Relaxed structures from a DFT study of these cases:
- (1-ethyl-1,4-cyclohexadiene)(ethylbenzene)ruthenium adsorbed on a full inhibitor layer of aniline (bound by aniline → C6H6N* + ½ H2; 4.5 per nm²) on bare TiN(100)
- the reaction Ru(PhEt)(Et-chd) → Ru(PhEt)* + Et-chd* (Ru(PhEt)(Et-chd) = (1-ethyl-1,4-cyclohexadiene)(ethylbenzene)ruthenium) at a full inhibitor layer of aniline (bound by aniline → C6H6N* + ½ H2; 4.5 per nm²) on bare TiN(100)
- the reaction [C6H6N]* + Ru(PhEt)(Et-chd) → [C6H6N]Ru(PhEt)* + Et-chd (Ru(PhEt)(Et-chd) = (1-ethyl-1,4-cyclohexadiene)(ethylbenzene)ruthenium) at a full inhibitor layer of aniline (bound by aniline → C6H6N* + ½ H2; 4.5 per nm²) on bare TiN(100)
- (1-ethyl-1,4-cyclohexadiene)(ethylbenzene)ruthenium adsorbed on a full inhibitor layer of aniline (bound by aniline → C6H6N* + ½ H2; 4.5 per nm²), less one molecule per cell, on bare TiN(100)
- the reaction [C6H6N]* + Ru(PhEt)(Et-chd) → [C6H6N]Ru(PhEt)* + Et-chd (Ru(PhEt)(Et-chd) = (1-ethyl-1,4-cyclohexadiene)(ethylbenzene)ruthenium) at a full inhibitor layer of aniline (bound by aniline → C6H6N* + ½ H2; 4.5 per nm²), less one molecule per cell, on bare TiN(100)
- the reaction Ru(PhEt)(Et-chd) → Ru(PhEt)* + Et-chd* (Ru(PhEt)(Et-chd) = (1-ethyl-1,4-cyclohexadiene)(ethylbenzene)ruthenium) at a full inhibitor layer of aniline (bound by aniline → C6H6N* + ½ H2; 4.5 per nm²), less one molecule per cell, on bare TiN(100)

They can include metastable forms and reference structures, such as a clean host or a free molecule. Learned potentials proposed many of the starting structures, and made any amorphous part.

A slab (C64H70N88RuTi80), relaxed in r2SCAN+rVV10 with the first 80 atoms held:
303
Lattice="13.3585 0 0 0 13.3585 0 0 0 32.5" pbc="T T F"
N 0 0 6
N 6.679 0 6
Ti 4.676 0.668 6
Ti 11.355 0.668 6
N 2.672 1.336 6
N 9.351 1.336 6
Ti 0.668 2.004 6
Ti 7.347 2.004 6
N 5.343 2.672 6
N 12.023 2.672 6
Ti 3.34 3.34 6
Ti 10.019 3.34 6
N 1.336 4.008 6
N 8.015 4.008 6
Ti 6.011 4.676 6
Ti 12.691 4.676 6
N 4.008 5.343 6
N 10.687 5.343 6
Ti 2.004 6.011 6
Ti 8.683 6.011 6
N 0 6.679 6
N 6.679 6.679 6
Ti 4.676 7.347 6
Ti 11.355 7.347 6
N 2.672 8.015 6
N 9.351 8.015 6
Ti 0.668 8.683 6
Ti 7.347 8.683 6
N 5.343 9.351 6
N 12.023 9.351 6
Ti 3.34 10.019 6
Ti 10.019 10.019 6
N 1.336 10.687 6
N 8.015 10.687 6
Ti 6.011 11.355 6
Ti 12.691 11.355 6
N 4.008 12.023 6
N 10.687 12.023 6
Ti 2.004 12.691 6
Ti 8.683 12.691 6
Ti 0 0 8.112
Ti 6.679 0 8.112
N 4.676 0.668 8.112
N 11.355 0.668 8.112
Ti 2.672 1.336 8.112
Ti 9.351 1.336 8.112
N 0.668 2.004 8.112
N 7.347 2.004 8.112
Ti 5.343 2.672 8.112
Ti 12.023 2.672 8.112
N 3.34 3.34 8.112
N 10.019 3.34 8.112
Ti 1.336 4.008 8.112
Ti 8.015 4.008 8.112
N 6.011 4.676 8.112
N 12.691 4.676 8.112
Ti 4.008 5.343 8.112
Ti 10.687 5.343 8.112
N 2.004 6.011 8.112
N 8.683 6.011 8.112
Ti 0 6.679 8.112
Ti 6.679 6.679 8.112
N 4.676 7.347 8.112
N 11.355 7.347 8.112
Ti 2.672 8.015 8.112
Ti 9.351 8.015 8.112
N 0.668 8.683 8.112
N 7.347 8.683 8.112
Ti 5.343 9.351 8.112
Ti 12.023 9.351 8.112
N 3.34 10.019 8.112
N 10.019 10.019 8.112
Ti 1.336 10.687 8.112
Ti 8.015 10.687 8.112
N 6.011 11.355 8.112
N 12.691 11.355 8.112
Ti 4.008 12.023 8.112
Ti 10.687 12.023 8.112
N 2.004 12.691 8.112
N 8.683 12.691 8.112
Ti 4.7 0.651 10.22
Ti 11.378 0.65 10.221
N 2.678 1.33 10.237
N 9.357 1.33 10.237
Ti 0.671 2.005 10.229
Ti 7.349 2.003 10.231
N 5.338 2.678 10.241
N 12.017 2.678 10.241
Ti 3.312 3.355 10.221
Ti 9.991 3.355 10.223
Ti 6.056 4.687 10.229
Ti 12.736 4.687 10.23
N 4.007 5.343 10.249
N 10.687 5.343 10.249
Ti 1.96 6.004 10.222
Ti 8.64 6.004 10.222
Ti 4.699 7.33 10.222
Ti 11.38 7.329 10.222
N 2.678 8.008 10.238
N 9.357 8.009 10.238
Ti 0.67 8.681 10.232
Ti 7.349 8.682 10.231
N 5.338 9.357 10.242
N 12.017 9.356 10.242
Ti 3.311 10.033 10.222
Ti 9.99 10.034 10.223
Ti 6.057 11.366 10.23
Ti 12.735 11.364 10.229
N 4.008 12.022 10.248
N 10.687 12.022 10.25
Ti 1.962 12.682 10.219
Ti 8.64 12.683 10.222
N 6.677 0.006 10.258
N 13.356 0.006 10.256
N 1.339 4.002 10.255
N 8.018 4.002 10.255
N 6.677 6.686 10.259
N 13.356 6.685 10.26
N 1.338 10.68 10.255
N 8.018 10.681 10.256
Ti 2.664 1.342 12.224
Ti 9.343 1.343 12.224
Ti 5.351 2.663 12.223
Ti 12.032 2.662 12.223
Ti 4.002 5.346 12.239
Ti 10.68 5.344 12.24
Ti 2.664 8.021 12.225
Ti 9.343 8.02 12.225
Ti 5.352 9.343 12.225
Ti 12.031 9.342 12.225
Ti 3.999 12.024 12.238
Ti 10.681 12.025 12.24
N 4.644 0.668 12.323
N 11.325 0.668 12.325
N 0.673 2.008 12.326
N 7.349 2.006 12.331
N 3.362 3.331 12.334
N 10.04 3.331 12.337
N 6.004 4.68 12.341
N 12.687 4.678 12.339
N 2.015 6.015 12.328
N 8.695 6.016 12.325
N 4.646 7.348 12.328
N 11.326 7.347 12.329
N 0.67 8.684 12.335
N 7.351 8.685 12.33
N 3.36 10.01 12.337
N 10.04 10.01 12.337
N 6.005 11.358 12.341
N 12.684 11.357 12.339
N 2.016 12.695 12.321
N 8.694 12.695 12.326
Ti 1.372 4.001 12.54
Ti 8.046 4.004 12.534
Ti 6.651 6.671 12.522
Ti 13.33 6.669 12.529
Ti 1.368 10.681 12.534
Ti 8.05 10.68 12.538
Ti 6.649 13.347 12.522
Ti 13.334 13.346 12.503
H 2.886 1.743 14.447
H 9.446 1.725 14.444
N 6.563 0.176 14.487
N 13.275 0.191 14.466
N 1.448 4.028 14.503
N 8.099 4.055 14.496
N 13.262 6.841 14.502
N 6.591 6.868 14.491
H 2.826 8.439 14.455
H 9.552 8.437 14.454
N 1.424 10.737 14.497
N 8.112 10.718 14.503
H 5.132 4.619 14.616
H 11.821 4.582 14.554
H 5.162 11.248 14.605
H 11.889 11.258 14.634
H 0.468 1.002 14.742
H 7.106 0.99 14.771
H 1.062 4.914 14.828
H 7.728 4.951 14.81
H 0.458 7.641 14.802
H 7.154 7.67 14.771
H 1.041 11.63 14.806
H 7.712 11.6 14.82
C 2.466 2.01 15.417
C 9.073 2.025 15.421
C 2.452 8.738 15.433
C 9.173 8.73 15.433
C 11.884 5.097 15.508
C 5.217 11.793 15.542
C 11.888 11.855 15.541
C 1.765 3.222 15.566
C 8.406 3.257 15.566
C 5.198 5.168 15.551
C 12.624 6.293 15.594
C 5.945 6.362 15.597
C 8.459 9.937 15.573
C 1.756 9.955 15.571
C 5.925 13.01 15.59
C 12.591 13.076 15.561
H 3.274 0.251 16.332
H 9.867 0.268 16.342
H 3.313 7.018 16.371
H 10.053 7.018 16.367
C 2.746 1.183 16.496
C 9.368 1.215 16.506
C 2.782 7.95 16.525
C 9.512 7.944 16.524
H 10.826 3.559 16.55
C 11.345 4.504 16.641
H 4.214 10.26 16.645
H 4.129 3.678 16.652
C 4.656 4.622 16.707
H 10.827 10.383 16.672
C 4.706 11.222 16.7
C 11.315 11.349 16.7
C 6.022 0.303 16.837
C 12.632 0.432 16.775
H 13.141 1.39 16.801
C 6.071 7.005 16.846
H 6.526 1.261 16.888
C 1.406 3.588 16.883
C 8.079 3.65 16.883
C 12.746 6.89 16.867
H 6.62 7.938 16.9
C 8.125 10.325 16.891
C 1.425 10.351 16.887
H 0.89 4.529 17.041
H 7.584 4.603 17.036
H 13.292 7.824 16.956
H 0.904 11.292 17.034
H 7.59 11.258 17.04
C 2.368 1.557 17.781
C 9.034 1.622 17.792
C 9.175 8.349 17.811
C 2.448 8.364 17.81
C 11.493 5.095 17.89
C 4.81 5.258 17.935
C 4.85 11.857 17.929
C 11.384 12.058 17.894
C 12.038 13.288 17.916
C 1.71 2.774 17.96
C 8.396 2.849 17.966
C 12.192 6.296 17.989
C 5.517 6.457 17.99
C 8.483 9.548 17.979
C 1.773 9.573 17.978
C 5.501 13.088 17.983
H 2.585 0.91 18.622
H 9.267 0.989 18.639
H 9.447 7.737 18.662
H 2.72 7.752 18.662
H 12.081 0.512 18.829
H 11.071 4.624 18.77
H 4.386 4.819 18.83
H 4.463 11.394 18.827
H 10.926 11.658 18.789
H 5.603 0.251 18.928
H 5.64 6.977 18.934
H 1.418 3.09 18.956
H 8.133 3.188 18.963
H 12.304 6.777 18.953
H 1.504 9.914 18.973
H 8.21 9.883 18.974
H 12.313 9.35 19.168
H 0.328 12.354 19.736
H 2.641 11.533 20.064
H 0.746 7.95 20.231
C 12.341 9.207 20.243
H 10.661 10.521 20.62
H 12.813 1.738 20.732
C 0.72 12.225 20.74
C 13.357 8.441 20.84
H 11.48 12.954 20.819
C 2.202 11.996 20.948
C 11.408 9.877 21.069
H 2.786 12.908 21.167
H 11.219 2.001 21.454
C 12.177 1.493 21.586
C 11.995 13.335 21.706
Ru 0.057 10.469 21.81
C 13.313 12.629 21.863
C 2.12 11.006 22.09
H 2.835 10.193 22.164
C 0.032 8.315 22.26
H 12.654 1.901 22.48
C 11.41 9.7 22.483
H 11.35 13.112 22.563
H 0.836 7.755 22.725
C 12.392 8.892 23.091
H 10.658 10.197 23.082
H 1.442 0.266 23.182
C 1.364 11.409 23.221
C 0.729 12.781 23.162
H 0.033 12.921 23.994
H 1.494 10.909 24.177
C 12.453 8.674 24.579
H 11.927 7.739 24.81
H 0.14 8.503 24.851
H 12.346 10.755 25.153
H 10.804 9.906 25.295
C 11.882 9.805 25.424
H 12.067 9.619 26.483

A slab (C64H70N88RuTi80), relaxed in r2SCAN+rVV10 with the first 80 atoms held:
303
Lattice="13.3585 0 0 0 13.3585 0 0 0 32.5" pbc="T T F"
N 0 0 6
N 6.679 0 6
Ti 4.676 0.668 6
Ti 11.355 0.668 6
N 2.672 1.336 6
N 9.351 1.336 6
Ti 0.668 2.004 6
Ti 7.347 2.004 6
N 5.343 2.672 6
N 12.023 2.672 6
Ti 3.34 3.34 6
Ti 10.019 3.34 6
N 1.336 4.008 6
N 8.015 4.008 6
Ti 6.011 4.676 6
Ti 12.691 4.676 6
N 4.008 5.343 6
N 10.687 5.343 6
Ti 2.004 6.011 6
Ti 8.683 6.011 6
N 0 6.679 6
N 6.679 6.679 6
Ti 4.676 7.347 6
Ti 11.355 7.347 6
N 2.672 8.015 6
N 9.351 8.015 6
Ti 0.668 8.683 6
Ti 7.347 8.683 6
N 5.343 9.351 6
N 12.023 9.351 6
Ti 3.34 10.019 6
Ti 10.019 10.019 6
N 1.336 10.687 6
N 8.015 10.687 6
Ti 6.011 11.355 6
Ti 12.691 11.355 6
N 4.008 12.023 6
N 10.687 12.023 6
Ti 2.004 12.691 6
Ti 8.683 12.691 6
Ti 0 0 8.112
Ti 6.679 0 8.112
N 4.676 0.668 8.112
N 11.355 0.668 8.112
Ti 2.672 1.336 8.112
Ti 9.351 1.336 8.112
N 0.668 2.004 8.112
N 7.347 2.004 8.112
Ti 5.343 2.672 8.112
Ti 12.023 2.672 8.112
N 3.34 3.34 8.112
N 10.019 3.34 8.112
Ti 1.336 4.008 8.112
Ti 8.015 4.008 8.112
N 6.011 4.676 8.112
N 12.691 4.676 8.112
Ti 4.008 5.343 8.112
Ti 10.687 5.343 8.112
N 2.004 6.011 8.112
N 8.683 6.011 8.112
Ti 0 6.679 8.112
Ti 6.679 6.679 8.112
N 4.676 7.347 8.112
N 11.355 7.347 8.112
Ti 2.672 8.015 8.112
Ti 9.351 8.015 8.112
N 0.668 8.683 8.112
N 7.347 8.683 8.112
Ti 5.343 9.351 8.112
Ti 12.023 9.351 8.112
N 3.34 10.019 8.112
N 10.019 10.019 8.112
Ti 1.336 10.687 8.112
Ti 8.015 10.687 8.112
N 6.011 11.355 8.112
N 12.691 11.355 8.112
Ti 4.008 12.023 8.112
Ti 10.687 12.023 8.112
N 2.004 12.691 8.112
N 8.683 12.691 8.112
Ti 4.7 0.651 10.221
Ti 11.378 0.651 10.221
N 2.678 1.33 10.237
N 9.357 1.33 10.237
Ti 0.671 2.005 10.23
Ti 7.349 2.003 10.231
N 5.338 2.678 10.241
N 12.017 2.677 10.241
Ti 3.312 3.355 10.221
Ti 9.991 3.355 10.223
Ti 6.056 4.687 10.229
Ti 12.736 4.687 10.23
N 4.007 5.344 10.249
N 10.687 5.343 10.249
Ti 1.96 6.004 10.222
Ti 8.64 6.004 10.222
Ti 4.699 7.331 10.222
Ti 11.38 7.33 10.223
N 2.678 8.009 10.239
N 9.357 8.009 10.238
Ti 0.67 8.681 10.233
Ti 7.349 8.683 10.231
N 5.338 9.357 10.242
N 12.017 9.356 10.242
Ti 3.311 10.033 10.222
Ti 9.99 10.034 10.223
Ti 6.056 11.365 10.23
Ti 12.735 11.364 10.229
N 4.008 12.022 10.248
N 10.686 12.022 10.25
Ti 1.962 12.683 10.219
Ti 8.64 12.684 10.222
N 6.676 0.006 10.258
N 13.356 0.006 10.256
N 1.339 4.002 10.255
N 8.018 4.002 10.255
N 6.677 6.686 10.259
N 13.356 6.685 10.26
N 1.338 10.68 10.255
N 8.018 10.681 10.255
Ti 2.664 1.342 12.224
Ti 9.342 1.343 12.225
Ti 5.352 2.664 12.223
Ti 12.032 2.662 12.223
Ti 4.002 5.346 12.239
Ti 10.68 5.344 12.24
Ti 2.663 8.021 12.226
Ti 9.344 8.021 12.225
Ti 5.352 9.343 12.225
Ti 12.031 9.343 12.225
Ti 3.999 12.024 12.238
Ti 10.68 12.025 12.241
N 4.644 0.668 12.323
N 11.325 0.668 12.325
N 0.673 2.009 12.325
N 7.349 2.006 12.331
N 3.362 3.331 12.333
N 10.04 3.331 12.336
N 6.004 4.681 12.341
N 12.687 4.678 12.339
N 2.015 6.015 12.328
N 8.695 6.016 12.326
N 4.646 7.348 12.328
N 11.326 7.347 12.329
N 0.67 8.684 12.335
N 7.351 8.686 12.33
N 3.361 10.01 12.336
N 10.04 10.01 12.336
N 6.006 11.358 12.341
N 12.684 11.357 12.34
N 2.016 12.695 12.321
N 8.694 12.695 12.325
Ti 1.373 4.001 12.54
Ti 8.047 4.005 12.533
Ti 6.65 6.671 12.522
Ti 13.33 6.667 12.529
Ti 1.369 10.682 12.533
Ti 8.05 10.681 12.538
Ti 6.648 13.346 12.522
Ti 13.334 13.346 12.505
H 2.887 1.744 14.444
H 9.455 1.73 14.439
H 2.824 8.437 14.447
N 6.56 0.175 14.487
N 13.276 0.193 14.468
N 1.45 4.03 14.503
N 8.1 4.055 14.496
N 13.26 6.838 14.503
N 6.59 6.871 14.492
H 9.541 8.429 14.454
N 1.429 10.739 14.496
N 8.116 10.72 14.502
H 5.135 4.619 14.616
H 11.826 4.575 14.553
H 5.167 11.242 14.602
H 11.9 11.256 14.637
H 0.467 1.006 14.742
H 7.1 0.991 14.773
H 1.064 4.915 14.829
H 7.729 4.951 14.812
H 0.455 7.639 14.804
H 7.151 7.674 14.771
H 1.048 11.632 14.808
H 7.72 11.604 14.819
C 2.468 2.009 15.415
C 9.074 2.024 15.416
C 2.451 8.734 15.426
C 9.168 8.728 15.433
C 11.883 5.092 15.507
C 5.222 11.786 15.541
C 11.895 11.855 15.543
C 1.768 3.223 15.566
C 8.406 3.254 15.563
C 5.199 5.168 15.551
C 12.619 6.291 15.593
C 5.944 6.364 15.597
C 8.461 9.939 15.573
C 1.76 9.954 15.568
C 5.924 13.006 15.59
C 12.593 13.078 15.563
H 3.274 0.249 16.328
H 9.866 0.263 16.332
H 3.304 7.007 16.358
H 10.038 7.011 16.368
C 2.747 1.181 16.493
C 9.365 1.208 16.498
H 10.827 3.552 16.548
C 2.778 7.941 16.516
C 9.505 7.941 16.525
C 11.343 4.499 16.639
H 4.227 10.246 16.642
H 4.133 3.677 16.652
C 4.658 4.621 16.707
H 10.837 10.38 16.674
C 4.714 11.21 16.698
C 11.321 11.348 16.701
C 6.019 0.297 16.837
C 12.629 0.437 16.775
H 13.134 1.396 16.801
C 6.066 7.009 16.845
H 6.518 1.258 16.89
C 1.41 3.587 16.883
C 8.075 3.642 16.881
C 12.735 6.891 16.865
H 6.613 7.944 16.9
C 1.433 10.348 16.885
C 8.132 10.331 16.89
H 0.896 4.53 17.042
H 7.58 4.595 17.036
H 13.278 7.826 16.955
H 0.917 11.292 17.035
H 7.604 11.267 17.039
C 2.368 1.553 17.778
C 9.027 1.61 17.785
C 9.171 8.349 17.812
C 2.447 8.353 17.801
C 11.484 5.094 17.888
C 4.809 5.259 17.934
C 4.858 11.843 17.928
C 11.383 12.06 17.894
C 12.033 13.292 17.915
C 1.713 2.771 17.959
C 8.389 2.837 17.962
C 12.179 6.297 17.986
C 5.513 6.461 17.989
C 1.778 9.566 17.973
C 8.487 9.553 17.979
C 5.501 13.077 17.983
H 2.584 0.905 18.618
H 9.255 0.973 18.63
H 2.716 7.737 18.651
H 9.44 7.737 18.663
H 12.071 0.518 18.827
H 11.06 4.623 18.766
H 4.386 4.82 18.829
H 4.476 11.376 18.826
H 10.923 11.661 18.789
H 5.603 0.24 18.929
H 12.284 6.781 18.95
H 5.633 6.981 18.933
H 1.421 3.086 18.955
H 8.122 3.171 18.959
H 1.514 9.906 18.969
H 8.218 9.89 18.974
H 12.304 9.371 19.152
H 0.314 12.367 19.733
H 2.631 11.544 20.019
H 0.744 7.96 20.182
C 12.339 9.218 20.225
H 10.667 10.534 20.627
C 0.72 12.224 20.73
H 12.826 1.735 20.77
C 0.002 8.444 20.804
H 11.486 12.955 20.845
C 2.204 11.995 20.915
C 11.414 9.883 21.063
H 2.79 12.905 21.137
H 11.236 1.995 21.502
C 12.194 1.484 21.625
C 12.01 13.326 21.732
Ru 0.07 10.459 21.789
C 13.327 12.616 21.869
C 2.138 10.992 22.046
H 2.854 10.178 22.101
C 0.049 8.302 22.222
H 12.674 1.885 22.52
C 11.43 9.69 22.475
H 11.372 13.096 22.592
H 0.855 7.734 22.675
C 12.416 8.874 23.064
H 10.688 10.176 23.099
H 1.471 0.24 23.179
C 1.397 11.382 23.191
C 0.759 12.753 23.158
H 0.076 12.879 24.002
H 1.538 10.871 24.139
H 12.136 6.476 24.391
C 12.438 8.621 24.542
H 10.645 7.396 24.585
C 11.69 7.334 24.896
H 0.117 8.55 24.882
H 11.99 9.471 25.062
H 11.716 7.148 25.971

A slab (C58H64N87RuTi80), relaxed in r2SCAN+rVV10 with the first 80 atoms held:
290
Lattice="13.3585 0 0 0 13.3585 0 0 0 30" pbc="T T F"
N 0 0 6
N 6.679 0 6
Ti 4.676 0.668 6
Ti 11.355 0.668 6
N 2.672 1.336 6
N 9.351 1.336 6
Ti 0.668 2.004 6
Ti 7.347 2.004 6
N 5.343 2.672 6
N 12.023 2.672 6
Ti 3.34 3.34 6
Ti 10.019 3.34 6
N 1.336 4.008 6
N 8.015 4.008 6
Ti 6.011 4.676 6
Ti 12.691 4.676 6
N 4.008 5.343 6
N 10.687 5.343 6
Ti 2.004 6.011 6
Ti 8.683 6.011 6
N 0 6.679 6
N 6.679 6.679 6
Ti 4.676 7.347 6
Ti 11.355 7.347 6
N 2.672 8.015 6
N 9.351 8.015 6
Ti 0.668 8.683 6
Ti 7.347 8.683 6
N 5.343 9.351 6
N 12.023 9.351 6
Ti 3.34 10.019 6
Ti 10.019 10.019 6
N 1.336 10.687 6
N 8.015 10.687 6
Ti 6.011 11.355 6
Ti 12.691 11.355 6
N 4.008 12.023 6
N 10.687 12.023 6
Ti 2.004 12.691 6
Ti 8.683 12.691 6
Ti 0 0 8.112
Ti 6.679 0 8.112
N 4.676 0.668 8.112
N 11.355 0.668 8.112
Ti 2.672 1.336 8.112
Ti 9.351 1.336 8.112
N 0.668 2.004 8.112
N 7.347 2.004 8.112
Ti 5.343 2.672 8.112
Ti 12.023 2.672 8.112
N 3.34 3.34 8.112
N 10.019 3.34 8.112
Ti 1.336 4.008 8.112
Ti 8.015 4.008 8.112
N 6.011 4.676 8.112
N 12.691 4.676 8.112
Ti 4.008 5.343 8.112
Ti 10.687 5.343 8.112
N 2.004 6.011 8.112
N 8.683 6.011 8.112
Ti 0 6.679 8.112
Ti 6.679 6.679 8.112
N 4.676 7.347 8.112
N 11.355 7.347 8.112
Ti 2.672 8.015 8.112
Ti 9.351 8.015 8.112
N 0.668 8.683 8.112
N 7.347 8.683 8.112
Ti 5.343 9.351 8.112
Ti 12.023 9.351 8.112
N 3.34 10.019 8.112
N 10.019 10.019 8.112
Ti 1.336 10.687 8.112
Ti 8.015 10.687 8.112
N 6.011 11.355 8.112
N 12.691 11.355 8.112
Ti 4.008 12.023 8.112
Ti 10.687 12.023 8.112
N 2.004 12.691 8.112
N 8.683 12.691 8.112
N 13.355 0.007 10.242
Ti 4.685 0.658 10.231
Ti 11.344 0.666 10.233
N 9.351 1.332 10.237
Ti 0.689 2.025 10.215
Ti 7.357 1.991 10.235
N 5.342 2.678 10.242
N 12.019 2.679 10.24
Ti 3.315 3.344 10.232
Ti 9.987 3.359 10.225
Ti 6.056 4.691 10.231
Ti 12.725 4.687 10.222
N 4.009 5.344 10.248
N 10.688 5.344 10.246
Ti 1.966 6.012 10.228
Ti 8.647 6.005 10.223
Ti 4.701 7.337 10.226
Ti 11.387 7.33 10.222
N 2.681 8.009 10.247
N 9.359 8.01 10.236
Ti 0.676 8.676 10.223
Ti 7.347 8.677 10.232
N 5.338 9.359 10.241
N 12.016 9.353 10.237
Ti 3.307 10.031 10.235
Ti 9.982 10.039 10.218
Ti 12.73 11.34 10.215
Ti 6.055 11.365 10.235
N 10.687 12.024 10.243
Ti 1.995 12.687 10.227
Ti 8.643 12.686 10.219
N 6.672 0.005 10.26
N 2.678 1.332 10.251
N 1.339 4.013 10.257
N 8.016 4 10.258
N 0.001 6.683 10.255
N 6.68 6.685 10.262
N 1.338 10.684 10.253
N 8.015 10.681 10.254
N 4.014 12.02 10.25
Ti 5.352 2.66 12.223
Ti 12.037 2.658 12.222
Ti 4.01 5.352 12.237
Ti 9.35 8.024 12.211
Ti 5.36 9.344 12.224
Ti 12.035 9.358 12.223
Ti 3.987 12.03 12.249
Ti 10.689 12.031 12.228
Ti 13.351 13.351 12.234
N 4.649 0.67 12.337
Ti 9.349 1.333 12.252
Ti 2.649 1.352 12.294
N 0.655 1.992 12.292
N 7.345 1.987 12.314
N 3.36 3.35 12.346
N 10.036 3.341 12.323
N 6.015 4.68 12.35
N 12.671 4.674 12.321
Ti 10.692 5.336 12.254
N 8.704 6.017 12.328
N 4.659 7.352 12.341
N 11.347 7.367 12.319
Ti 2.662 8.023 12.253
N 0.669 8.673 12.297
N 7.358 8.681 12.331
N 10.035 10.018 12.335
N 6.013 11.352 12.346
N 12.674 11.366 12.348
N 1.999 12.694 12.34
N 8.696 12.7 12.315
N 11.359 0.669 12.386
N 2.015 6.021 12.355
N 3.35 10.027 12.354
Ti 1.365 4.028 12.482
Ti 8.037 3.995 12.511
Ti 6.667 6.67 12.521
Ti 13.328 6.69 12.518
Ti 1.339 10.684 12.498
Ti 6.656 13.34 12.518
Ti 8.059 10.674 12.553
H 9.977 1.989 14.228
H 10.6 6.43 14.264
H 3.205 8.868 14.386
N 6.551 0.108 14.501
N 1.221 3.818 14.474
N 8.015 3.822 14.482
H 4.93 4.81 14.513
N 13.266 6.644 14.496
N 6.689 6.84 14.514
N 1.113 10.529 14.466
N 8.147 10.778 14.502
H 3.245 2.107 14.584
H 9.986 8.805 14.659
H 5.345 11.075 14.697
H 7.609 11.617 14.734
H 7.062 0.936 14.803
H 0.464 4.401 14.821
H 7.304 7.594 14.812
H 0.384 11.145 14.813
C 2.296 1.704 14.94
H 7.397 4.512 14.902
H 0.814 6.833 14.921
C 9.392 1.925 15.143
C 1.191 2.582 15.057
C 11.015 5.99 15.167
C 2.55 8.734 15.247
C 8.452 2.939 15.429
C 12.392 6.146 15.429
C 1.469 9.625 15.424
H 3.107 13.126 15.377
C 2.242 0.413 15.458
C 5.16 5.212 15.496
C 5.15 11.744 15.528
C 5.739 13.026 15.528
C 6.094 6.265 15.609
C 9.749 9.294 15.601
C 8.803 10.337 15.627
C 0.045 2.105 15.73
H 10.463 0.203 15.821
H 12.55 2.768 15.857
H 9.082 5.52 15.925
C 9.762 0.984 16.097
C 10.14 5.543 16.146
H 3.784 7.209 16.098
C 1.102 13.314 16.104
C 0.013 0.816 16.241
C 2.931 7.855 16.253
H 3.84 3.848 16.484
H 1.09 12.326 16.545
C 4.565 4.646 16.615
H 4.01 10.293 16.612
C 4.423 11.293 16.625
C 5.511 0.483 16.654
H 5.937 1.479 16.668
C 12.841 5.767 16.713
H 11.157 8.113 16.699
C 0.773 9.553 16.652
H 12.487 0.482 16.773
C 7.983 3.008 16.761
C 10.423 8.908 16.753
H 13.267 10.194 16.801
H 0.537 5.883 16.937
C 6.41 6.703 16.916
C 8.544 10.945 16.875
H 7.807 11.741 16.923
H 7.286 3.798 17.027
H 7.129 7.509 17.036
C 9.259 1.05 17.389
C 10.604 5.169 17.398
C 2.256 7.827 17.466
H 1.28 3.787 17.564
C 1.167 8.681 17.65
C 4.782 0.026 17.736
C 8.39 2.092 17.713
C 11.966 5.279 17.669
C 4.233 12.103 17.738
C 4.886 5.094 17.891
C 5.815 6.127 18.025
C 10.165 9.53 17.969
C 9.213 10.546 18.018
H 9.55 0.318 18.132
H 9.913 4.808 18.149
H 2.298 1.612 18.189
H 2.578 7.15 18.247
H 4.642 0.683 18.587
H 12.137 1.825 18.603
C 1.699 3.661 18.554
H 12.352 4.971 18.636
H 0.609 8.659 18.581
H 3.666 11.741 18.587
H 8.006 2.177 18.724
H 4.419 4.65 18.762
H 0.598 13.355 18.787
C 2.278 2.42 18.911
H 10.693 9.222 18.863
H 6.079 6.492 19.012
H 8.988 11.035 18.961
H 11.725 12.25 18.979
H 1.099 5.616 19.241
H 13.015 11.062 19.199
C 1.583 4.686 19.508
C 12.552 11.954 19.63
C 12.233 1.913 19.681
H 10.898 3.597 19.81
C 0.208 13.091 19.773
C 2.855 2.245 20.204
C 12.966 0.948 20.422
Ru 0.696 2.814 20.405
C 11.279 2.801 20.45
H 1.063 12.746 20.366
H 3.334 1.311 20.47
H 12.127 11.676 20.598
H 1.43 7.309 20.698
C 2.09 4.5 20.831
H 10.406 2.279 20.88
C 2.78 3.294 21.137
H 0.051 6.376 21.291
C 12.252 3.348 21.473
C 1.052 6.731 21.544
H 12.166 4.372 21.822
C 12.702 0.935 21.919
C 1.979 5.572 21.887
H 3.181 3.159 22.135
H 2.983 5.964 22.089
H 11.696 0.587 22.212
C 12.98 2.391 22.223
H 0.073 0.292 22.418
H 0.965 7.412 22.391
H 1.649 5.1 22.818
H 0.107 2.669 23.153
